Relaxed surfaces of InTlAu2Te4 (I222)

Miller indices refer to the conventional cell with roughly a = 7.2 Å, b = 9.9 Å, c = 7.5 Å. A slab's termination, or an adsorbate's site, needn't be the most stable one. Unless it was free, the lattice is the bulk crystal's, which may come from another functional.

A (010) slab (6 Au, 3 In, 12 Te and 3 Tl atoms), relaxed in r2SCAN:
24
Lattice="7.2434 0 0 0 7.3072 0 0 0 27.7267" pbc="T T F"
Te 1.57 1.763 7.231
Te 5.673 5.544 7.231
In 0 0 8.795
Au 3.602 1.679 8.834
Tl 0 3.654 8.803
Au 3.642 5.628 8.834
Te 5.677 1.759 10.384
Te 1.566 5.549 10.384
Te 2.054 1.897 12.282
Te 5.19 5.41 12.282
Tl 3.622 0 13.863
Au 0 1.996 13.863
In 3.622 3.654 13.863
Au 0 5.311 13.863
Te 5.19 1.897 15.445
Te 2.054 5.41 15.445
Te 1.566 1.759 17.343
Te 5.677 5.549 17.343
In 0 0 18.931
Au 3.642 1.679 18.893
Tl 0 3.654 18.923
Au 3.602 5.628 18.893
Te 5.673 1.763 20.496
Te 1.57 5.544 20.496
